Relaxed structures: amorphous Ge17As6Se57Te20

A learned potential made each cell by melting and quenching, and DFT then relaxed it at 0 K.

A cell of the glass, with its volume free (6 As, 17 Ge, 57 Se and 20 Te atoms), relaxed in r2SCAN+rVV10:
100
Lattice="14.7797 0 0 0 14.7797 0 0 0 14.7797" pbc="T T T"
Te 4.553 6.751 0.156
Te 12.042 3.949 0.324
Se 1.003 10.205 0.498
Se 0.392 1.513 0.637
Te 0.045 4.076 0.553
Se 3.668 2.983 1.035
Se 13.94 6.969 1.46
Te 8.192 4.778 1.747
As 7.756 7.434 1.744
Se 9.961 8.459 1.653
Se 13.362 13.116 2.038
Se 3.532 11.452 2.051
Ge 14.531 11.056 2.356
Te 1.523 7.65 2.496
Se 4.38 9.306 2.621
Se 8.975 1.329 2.728
Se 6.656 1.324 2.781
Se 12.686 9.676 2.957
Se 9.629 12.179 3.097
Te 5.278 12.859 3.298
Ge 11.926 11.875 3.511
Te 1.995 0.53 3.703
Te 11.795 3.956 3.898
Se 5.057 6.055 3.98
Se 0.427 2.442 4.225
Se 1.382 5.681 4.281
Se 1.135 11.298 4.283
As 9.695 14.308 4.266
Se 5.918 2.382 4.774
Te 12.786 1.622 4.85
Se 8.622 5.36 5.016
Ge 4.799 9.598 4.999
Se 7.652 13.657 5.269
Se 7.076 8.945 5.354
Ge 3.265 6.392 5.521
Se 12.42 5.755 5.613
Ge 6.665 6.622 5.624
Se 4.596 11.896 5.556
As 14.2 10.554 5.832
Se 12.437 12.308 5.77
Ge 7.087 0.955 6.274
Se 3.127 8.612 6.348
Te 1.697 14.317 6.285
Ge 10.28 6.346 6.442
Se 10.499 8.707 6.387
Te 9.247 2.218 6.923
Te 0.886 3.697 7.098
Se 3.812 4.984 7.359
Se 0.904 11.354 7.568
Te 2.665 1.607 7.717
Se 5.879 6.184 7.814
Se 8.466 11.274 7.842
Se 5.93 0.115 8.19
As 8.924 8.931 8.239
Se 9.904 0.257 8.425
Se 13.316 13.972 8.4
Se 9.758 5.56 8.657
Se 14.649 8.167 9.303
Te 12.082 11.741 9.341
Ge 14.406 10.576 9.414
Se 4.747 11.571 9.433
Se 0.9 4.8 9.464
Ge 7.86 0.222 9.62
Te 11.958 6.63 9.589
Ge 7.107 11.432 9.781
Se 13.517 4.294 10.174
Te 13.323 0.807 10.326
Se 3.532 7.834 10.319
Te 10.6 9.232 10.252
Se 7.715 2.278 10.782
Se 7.1 9.357 10.995
Ge 4.739 9.758 10.987
Ge 1.406 8.58 11.092
Se 8.012 13.193 11.141
Se 4.35 0.021 11.192
Se 1.097 10.919 11.302
Te 0.528 14.494 11.815
Ge 5.765 1.756 12.014
Se 4.556 3.795 12.083
Te 11.912 5.816 12.321
As 11.658 13.457 12.717
Te 11.151 2.654 12.843
Se 9.65 6.763 12.992
Se 1.042 7.248 13.026
Se 4.018 10.325 13.208
Se 12.524 9.505 13.37
Se 9.201 10.748 13.417
Ge 4.758 13.929 13.384
Se 5.779 11.801 13.625
Se 13.876 13.303 13.644
Se 10.47 0.422 13.906
Se 6.386 0.731 14.078
As 2.383 1.625 14.135
Ge 10.367 8.752 14.106
Se 7.455 4.064 14.222
Se 6.818 7.751 14.343
Ge 5.071 4.266 14.364
Ge 14.34 8.467 14.437
Se 10.566 12.261 14.566
Se 2.818 14.065 14.745

A cell of the glass, with its volume free (6 As, 17 Ge, 57 Se and 20 Te atoms), relaxed in r2SCAN+rVV10:
100
Lattice="14.7074 0 0 0 14.7074 0 0 0 14.7074" pbc="T T T"
Se 4.577 5.561 0.133
Se 9.867 11.819 0.081
Se 7.378 0.144 0.167
Ge 7.617 12.482 0.268
Se 0.504 6.737 0.537
Te 13.091 0.246 0.611
Te 3.836 13.052 0.848
Te 9.321 3.735 0.917
Se 13.279 10.15 1.219
Te 10.347 7.964 1.427
Te 6.314 6.893 1.479
Te 3.775 9.279 1.477
As 0.373 13.473 1.488
Te 1.923 4.075 1.775
Se 6.396 11.466 2.09
Ge 14.125 8.134 2.185
Te 5.708 3.155 2.304
Se 14.274 3.281 2.327
Se 3.468 1.997 2.377
As 1.783 10.523 2.706
Se 12.287 6.868 3.012
Se 0.922 0.106 3.424
Te 4.115 7.237 3.385
Se 8.836 7.248 3.402
Te 11.347 1.347 3.575
Se 0.914 8.636 3.947
Se 8.921 0.84 4.079
Se 11.467 10.183 4.309
Te 5.267 0.172 4.388
Te 6.785 12.559 4.38
Se 11.409 3.746 4.493
Se 3.089 11.383 4.526
Ge 13.793 3.897 4.597
Se 5.559 4.054 4.733
Ge 9.958 8.557 5.091
Ge 1.813 13.297 5.082
Se 14.119 6.1 5.196
Se 4.897 8.427 5.332
As 7.896 3.986 5.383
As 10.041 11.703 5.634
Se 0.192 2.385 6.045
Se 8.375 9.981 6.113
Se 3.548 14.518 6.222
Se 7.319 6.142 6.335
Se 14.478 12.879 6.255
Ge 9.13 0.788 6.486
Se 10.925 6.868 6.493
Se 11.463 0.681 6.868
Se 2.331 5.611 6.87
Se 7.866 2.607 7.376
Se 14.581 9.07 7.412
Se 11.405 11.465 7.597
Se 8.134 13.583 7.562
Ge 0.752 3.998 7.707
As 4.239 10.339 7.778
Se 9.025 6.656 7.854
Ge 0.496 11.327 7.905
Se 13.448 5.309 8.191
Se 2.689 12.045 8.508
Se 3.981 2.779 8.551
Te 4.131 5.322 8.67
Ge 10.074 12.95 8.875
Se 3.179 8.49 8.962
Se 11.303 0.264 9.21
Se 1.78 2.656 9.43
Se 5.91 10.636 9.547
Ge 13.794 9.1 9.667
Se 11.554 8.204 9.765
Se 10.439 3.839 9.9
Se 13.965 11.481 9.958
Te 12.702 4.925 10.707
Se 8.84 11.959 10.703
Ge 4.347 9.4 10.824
Te 0.648 7.377 11.035
Se 8.39 0.89 11.063
Se 13.85 2.745 11.396
Ge 9.357 2.952 11.839
Se 4.822 14.234 11.764
Ge 10.998 8.74 12.026
Se 7.411 4.37 12.114
Te 2.663 4.802 12.12
Se 5.247 7.647 12.141
Se 2.953 10.939 12.079
Se 11.294 14.429 12.167
Se 8.754 8.53 12.428
Se 12.192 10.762 12.479
Ge 10.379 12.255 12.484
Ge 6.668 0.714 12.682
Te 13.723 13.995 12.799
Se 5.875 2.919 13.176
Ge 4.592 12.303 13.176
Se 6.616 11.102 13.309
Ge 14.428 8.03 13.388
Te 0.615 3.506 13.499
As 3.294 7.111 13.499
Se 12.167 7.265 13.552
Se 10.833 2.963 13.738
Te 8.955 6.21 14.24
Te 0.443 10.412 14.186
Se 1.872 14.423 14.561

A cell of the glass, with its volume free (6 As, 17 Ge, 57 Se and 20 Te atoms), relaxed in r2SCAN+rVV10:
100
Lattice="14.7679 0 0 0 14.7679 0 0 0 14.7679" pbc="T T T"
Ge 10.284 0.148 0.175
As 3.159 3.884 0.256
Se 7.348 3.566 0.423
Te 2.331 6.441 0.62
Se 11.148 2.235 0.803
Te 3.561 9.944 0.865
Ge 9.183 11.506 0.904
As 13.541 11.569 1.35
Se 10.261 9.474 1.477
Te 1.493 0.584 1.85
As 7.259 5.575 1.772
Se 10.486 13.261 1.899
Se 0.129 9.624 2.037
Se 7.044 11.602 2.092
Se 3.06 12.145 2.122
Se 12.667 6.559 2.462
Se 5.407 1.329 2.562
Se 6.636 9.336 2.604
Se 2.034 2.828 3.082
Se 5.218 5.267 3.157
Ge 1.184 11.31 3.326
Te 8.705 0.949 3.446
Ge 8.882 9.246 3.411
Se 14.153 12.857 3.387
Ge 5.997 3.21 3.964
Se 8.368 3.446 3.997
Te 14.452 3.032 4.105
Ge 14.137 5.606 4.112
Se 1.426 6.8 4.166
Se 11.176 0.86 4.339
Ge 11.773 7.51 4.44
Se 9.397 7.21 4.483
Se 12.558 9.768 4.644
Ge 4.91 0.373 4.701
Se 8.966 11.103 4.887
Se 2.871 14.018 5.172
Se 3.959 10.269 5.337
Se 6.443 13.457 5.32
Se 1.658 10.59 5.57
Se 11.409 2.65 5.762
Se 5.121 2.362 5.993
Se 12.773 6.085 6.042
Ge 10.842 10.43 6.127
Ge 4.435 12.466 6.152
Se 14.635 0.294 6.56
Te 1.64 6.968 6.704
As 1.452 2.188 6.949
Se 3.182 4.906 6.973
Se 11.394 12.376 7.366
Se 10.363 8.619 7.621
Se 6.577 6.818 7.802
Te 8.758 5.287 7.884
Se 11.127 1.77 7.968
Ge 13.448 1.387 8.293
Se 7.717 3.07 8.322
Se 14.607 3.453 8.263
Se 7.669 11.312 8.291
Se 4.32 12.268 8.525
Se 14.042 10.318 8.718
Se 2.795 1.299 8.828
Te 4.756 5.51 8.922
Ge 9.792 11.928 9.115
Te 6.564 13.525 9.148
Ge 12.013 9.185 9.233
Te 1.469 13.915 9.363
Se 1.986 7.611 9.797
Te 9.549 14.336 10.079
Se 13.872 0.036 10.204
Se 12.903 7.249 10.253
Ge 0.014 8.754 10.391
Ge 7.58 3.176 10.703
Se 10.843 10.577 10.796
Te 7.041 8.885 11.224
Se 6.125 1.314 11.266
Se 7.135 5.417 11.369
Te 1.421 5.635 11.464
Te 4.634 10.367 11.518
Se 2.283 13.447 11.624
Se 9.525 2.584 11.925
Ge 8.233 0.6 12.145
Se 12.921 3.305 12.371
Te 10.15 7.948 12.397
Te 1.407 1.338 12.628
Se 0.332 9.581 12.589
Te 13.465 11.607 12.756
Se 4.23 3.909 12.878
Se 2.779 7.208 13.06
Se 11.754 14.525 13.118
Se 9.019 11.575 13.337
Ge 6.238 4.874 13.521
As 8.113 9.242 13.534
Se 1.043 3.705 13.885
Te 5.364 11.263 13.981
As 13.063 1.596 14.134
Te 12.765 5.226 14.055
Te 10.088 5.734 14.097
Se 7.948 0.053 14.423
Se 0.197 12.662 14.515
Se 2.958 0.653 14.556
Se 6.219 6.897 14.736

A cell of the glass, with its volume free (6 As, 17 Ge, 57 Se and 20 Te atoms), relaxed in r2SCAN+rVV10:
100
Lattice="14.6503 0 0 0 14.6503 0 0 0 14.6503" pbc="T T T"
As 14.548 8.414 0.112
Se 5.568 3.133 0.238
Se 12.798 10.141 0.213
Se 2.09 9.391 0.294
Te 0.351 5.099 0.412
Ge 10.506 5.788 0.424
Se 2.553 3.817 0.652
Te 10.345 14.5 0.716
Ge 1.194 0.169 0.871
Se 7.307 1.69 0.884
Se 5.932 8.287 0.986
Ge 8.567 3.686 1.145
Se 0.458 12.579 1.12
Se 13.815 1.263 1.497
Se 10.936 3.729 1.578
Se 9.939 7.719 1.676
Se 7.61 11.814 1.821
As 5.328 4.741 2.101
Se 2.95 0.461 2.409
Ge 6.078 10.111 2.465
Ge 13.587 13.775 2.536
Ge 2.343 9.433 2.629
Se 11.291 13.117 2.592
Ge 2.555 2.761 2.807
Se 7.567 4.887 2.946
Se 3.995 11.17 2.967
Te 2.715 6.996 3.447
Se 0.201 10.078 3.48
Se 13.044 6.714 3.845
Se 4.541 3.394 3.936
Ge 10.893 7.716 3.874
Se 0.614 3.416 4.023
Se 11.111 10.076 4.104
Te 8.974 1.71 4.234
Se 7.131 9.124 4.379
Se 14.425 13.66 4.759
Te 10.98 3.556 4.925
Te 8.786 10.909 5.011
As 14.182 8.479 5.143
As 12.732 0.695 5.278
Se 9.339 6.955 5.535
Se 1.558 7.311 5.676
Se 2.794 0.656 5.875
Ge 1.227 2.423 6.088
Se 2.509 11.121 6.102
Te 9.016 0.215 6.482
Se 11.369 13.73 6.499
Te 6.736 4.109 6.551
Se 6.059 12.436 6.642
Se 13.805 1.887 7.117
Ge 10.658 6.017 7.276
Se 13.018 6.436 7.328
Se 10.383 3.664 7.408
Ge 4.468 10.826 7.412
Se 6.149 1.857 7.5
Se 5.312 8.622 7.476
Se 2.442 3.798 7.63
Ge 3.769 1.827 7.696
Te 12.635 10.376 7.661
Se 0.369 13.565 8.121
Ge 1.551 11.487 8.26
Te 8.011 11.908 8.272
Se 6.867 5.505 8.654
Se 0.068 9.698 8.939
Se 10.154 7.156 9.301
Se 2.883 7.311 9.486
Se 3.536 11.404 9.546
Se 6.525 8.785 9.602
Te 11.314 11.864 9.595
Se 3.597 0.502 9.674
As 12.569 6.96 9.669
Se 1.277 0.229 9.85
Se 12.902 4.6 10.05
Te 8.534 4.406 10.249
Te 6.747 12.912 10.553
Ge 4.776 7.788 10.859
Te 12.428 1.059 10.999
Se 1.803 5.928 11.083
Te 3.657 4.201 11.203
Te 8.435 0.308 11.278
Se 11.114 10.077 11.399
Te 6.876 2.568 11.5
Se 14.275 12.388 11.771
Se 5.306 5.878 12.237
Se 7.84 8.428 12.239
Se 0.114 8.618 12.332
Ge 12.548 4.248 12.362
Se 4.143 9.54 12.397
Se 10.906 2.498 12.481
Ge 13.188 10.389 12.562
Te 2.635 12.693 13.019
As 13.11 14.107 13.053
Se 1.87 0.457 13.233
Se 14.564 3.334 13.209
Se 10.968 13.008 13.392
Se 12.186 6.35 13.492
Ge 6.193 9.334 13.505
Te 5.16 13.839 13.663
Se 8.574 5.078 13.872
Te 7.122 11.913 13.937

A cell of the glass, with its volume free (6 As, 17 Ge, 57 Se and 20 Te atoms), relaxed in r2SCAN+rVV10:
100
Lattice="14.7416 0 0 0 14.7416 0 0 0 14.7416" pbc="T T T"
Ge 14.128 5.377 0.092
Se 11.83 5.958 0.215
Se 8.826 4.072 0.425
Se 11.567 10.009 0.355
Se 2.88 4.045 0.514
Se 4.847 0.647 0.595
Ge 13.729 1.84 0.986
Se 8.429 7.71 1.2
Se 4.606 8.593 1.2
As 11.047 3.989 1.394
Te 1.847 12.77 1.809
Se 14.481 3.883 1.989
Se 5.595 4.948 2.004
Ge 7.909 5.556 2.016
Se 7.397 11.184 2.184
Te 8.958 14.273 2.162
Ge 6.713 8.928 2.314
Te 13.066 10.748 2.266
Se 13.111 0.216 2.614
Te 4.528 13.772 2.594
Se 14.353 8.549 2.785
Ge 4.603 6.955 2.925
Se 6.328 2.223 3.3
As 2.373 10.584 3.381
Se 10.509 12.814 3.543
Te 0.646 14.52 3.608
Se 2.731 2.751 3.772
Se 2.48 6.496 3.861
Ge 8.96 11.038 3.95
Se 8.775 5.204 4.205
Se 9.963 8.92 4.31
Te 7.069 14.72 4.26
Se 6.157 7.947 4.408
Se 4.398 11.405 4.471
Se 11.862 6.226 4.658
Ge 7.08 3.719 4.986
Ge 3.185 4.609 5.156
Te 13.759 7.892 5.184
Te 0.528 10.926 5.198
Se 3.202 1.198 5.464
Te 12.563 4.089 5.787
Se 5.315 4.857 6.199
Se 8.059 11.284 6.171
Ge 9.903 9.809 6.532
Se 1.73 12.677 6.645
Se 14.199 1.299 6.889
Se 8.176 2.772 6.864
Se 11.998 10.856 6.966
Te 3.847 11.365 6.997
Ge 1.732 2.062 7.127
Se 1.748 4.455 7.06
Se 10.471 14.572 7.122
Te 7.79 6.958 7.442
Se 11.114 4.325 7.891
Se 6.794 14.126 7.899
Te 6.149 1.819 8.087
Se 9.792 8.22 8.267
Ge 11.341 12.711 8.276
Te 1.745 8.377 8.416
Se 2.663 0.873 8.957
As 8.901 14.646 9.009
Ge 13.769 0.531 9.128
Se 14.298 7.324 9.096
Te 5.723 7.721 9.262
Se 13.479 12.956 9.309
Se 1.229 10.585 9.592
As 12.698 3.864 9.656
Se 9.572 12.47 9.836
Se 5.509 11.512 10.192
Se 12.041 1.615 10.281
Se 0.876 1.189 10.452
As 9.379 5.479 10.451
Se 6 4.143 10.675
Te 7.062 9.516 10.768
Se 11.798 10.223 11.207
Se 8.179 3.585 11.341
Se 11.36 4.568 11.571
Te 0.138 7.178 11.712
Te 6.835 0.112 11.757
Te 11.689 7.724 11.775
Ge 1.05 9.655 11.783
Se 9.019 7.204 12.085
Se 3.363 2.43 12.163
Ge 4.276 11.306 12.202
Te 5.144 5.82 12.393
Se 3.121 13.397 12.362
Se 3.246 9.22 12.625
Se 14.439 4.02 12.838
Ge 12.611 11.128 13.24
Se 0.238 11.284 13.339
Se 12.167 13.475 13.34
Te 8.863 0.744 13.453
Ge 5.163 13.886 13.529
Ge 1.603 2.853 13.668
As 4.767 3.593 13.791
Se 5.779 11.64 14.048
Se 9.944 13.261 14.172
Se 0.642 0.791 14.397
Se 11.672 2.21 14.6
Se 0.777 7.196 14.662

A cell of the glass, with its volume free (6 As, 17 Ge, 57 Se and 20 Te atoms), relaxed in r2SCAN+rVV10:
100
Lattice="14.7785 0 0 0 14.7785 0 0 0 14.7785" pbc="T T T"
Ge 2.382 0.402 0.51
Se 12.184 12.576 0.503
Se 7.081 13.492 0.469
Ge 13.619 14.464 0.468
Se 7.21 9.644 0.597
Se 1.403 2.525 0.733
Te 10.22 6.914 0.699
Se 8.266 1.967 1.075
Se 3.779 11.524 1.108
Te 1.117 7.233 1.294
Se 0.854 13.514 1.28
Se 4.271 4.588 1.411
Se 12.569 1.382 1.758
Se 4.032 0.635 2.193
Se 11.028 5.076 2.24
Se 0.166 5.223 2.539
Se 12.027 8.565 2.622
Te 7.176 3.531 2.739
As 10.79 10.471 2.728
Ge 4.484 13.147 2.688
Te 4.118 6.828 2.843
Se 6.862 13.126 2.882
Te 0.717 8.929 3.415
Se 8.055 7.218 3.474
Ge 12.861 0.388 3.892
Ge 9.725 5.563 4.177
Te 2.705 3.22 4.282
Se 12.242 11.479 4.308
Se 11.227 13.583 4.548
Se 0.281 14.538 4.509
As 1.536 5.592 4.561
Te 6.024 6.036 4.687
Se 3.464 12.657 4.767
Se 8.723 3.535 4.855
Te 3.1 9.14 4.936
Se 6.224 9.821 4.932
Te 8.834 9.766 5.035
Se 12.101 2.103 5.434
Se 11.036 6.661 5.844
Te 5.831 12.287 5.757
Se 8.826 12.239 6.003
Se 5.727 1.536 6.131
As 0.338 1.552 6.128
Se 14.652 4.957 6.244
Se 14.19 8.939 6.39
Ge 3.543 2.377 6.598
Te 3.515 7.005 6.736
Se 13.035 1.035 7.33
Se 2.136 0.631 7.452
Ge 14.709 6.91 7.545
As 11.174 5.028 7.64
Se 12.987 12.002 7.839
Se 2.145 11.259 7.903
Te 11.3 9.977 8.14
Ge 6.509 2.371 8.222
Ge 14.715 10.434 8.167
Se 8.819 7.799 8.279
Ge 9.379 11.697 8.26
Se 6.039 4.686 8.39
Se 8.821 2.037 8.48
Te 3.574 4.014 8.633
Se 1.926 7.432 8.707
Se 9.191 5.546 8.966
Te 12.608 6.698 9.072
Se 7.369 10.918 9.219
Se 10.401 13.598 9.209
Se 6.445 14.005 9.718
Te 14.594 2.462 9.759
Ge 8.617 0.16 9.941
Se 5.28 1.284 9.947
Te 2.246 12.416 10.16
Ge 7.991 8.854 10.27
Se 14.462 9.307 10.302
Se 5.852 7.884 10.559
Te 12.04 3.196 10.715
As 11.523 9.36 11.476
Ge 1.429 10.378 11.55
Se 11.862 11.763 11.616
Se 1.264 3.322 11.71
Te 12.864 5.433 12.042
Se 9.402 0.643 12.121
Se 8.776 2.941 12.209
Se 2.69 8.453 12.271
Se 9.222 8.996 12.264
Se 5.462 11.33 12.436
Se 5.174 3.839 12.491
Ge 5.005 9.018 12.484
Se 13.794 0.504 13.047
Se 3.435 0.053 13.173
Ge 13.123 11.247 13.533
Se 0.724 11.494 13.535
Ge 0.03 2.605 13.596
Te 5.363 1.649 13.777
Se 12.445 8.992 13.761
Te 3.65 5.408 13.864
Se 13.239 4.255 14.322
Se 8.349 5.422 14.321
As 9.655 3.451 14.408
Se 5.644 8.026 14.575
Ge 5.896 11.512 14.776
